Relaxed structures from a DFT study of a free-standing 0.64 nm diameter [0001] nanowire of Os (P63/mmc); 10 atoms per repeat

They can include metastable forms, forms that only their symmetry keeps from distorting, and reference structures, such as a clean host or a free molecule. Many lattices were held, and may come from another functional.

A wire (10 Os atoms), relaxed in PBEsol:
10
Lattice="4.3192 0 0 0 16.7 0 0 -8.35 14.4626" pbc="T F F"
Os 3.247 4.632 4.637
Os 1.087 3.749 5.264
Os 1.091 6.26 5.568
Os 3.249 6.088 6.698
Os 3.247 3.381 6.844
Os 1.088 2.36 7.522
Os 1.089 4.907 7.686
Os 3.249 4.779 8.975
Os 3.249 2.355 9.32
Os 1.089 3.238 9.8

A wire (10 Os atoms), relaxed in PBEsol:
10
Lattice="4.3192 0 0 0 16.7 0 0 -8.35 14.4626" pbc="T F F"
Os 3.239 4.583 4.597
Os 1.08 3.728 5.257
Os 1.08 6.252 5.561
Os 3.24 6.109 6.631
Os 3.239 3.551 6.871
Os 1.08 4.8 7.592
Os 1.08 2.241 7.831
Os 3.239 2.098 8.902
Os 3.239 4.622 9.206
Os 1.08 3.767 9.865

A wire (10 Os atoms), relaxed in r2SCAN:
10
Lattice="4.3192 0 0 0 16.7 0 0 -8.35 14.4626" pbc="T F F"
Os 3.239 4.59 4.566
Os 1.08 3.74 5.256
Os 1.08 6.276 5.54
Os 3.239 6.104 6.62
Os 3.239 3.532 6.86
Os 1.08 4.818 7.603
Os 1.08 2.246 7.842
Os 3.239 2.075 8.923
Os 3.239 4.61 9.207
Os 1.08 3.76 9.896
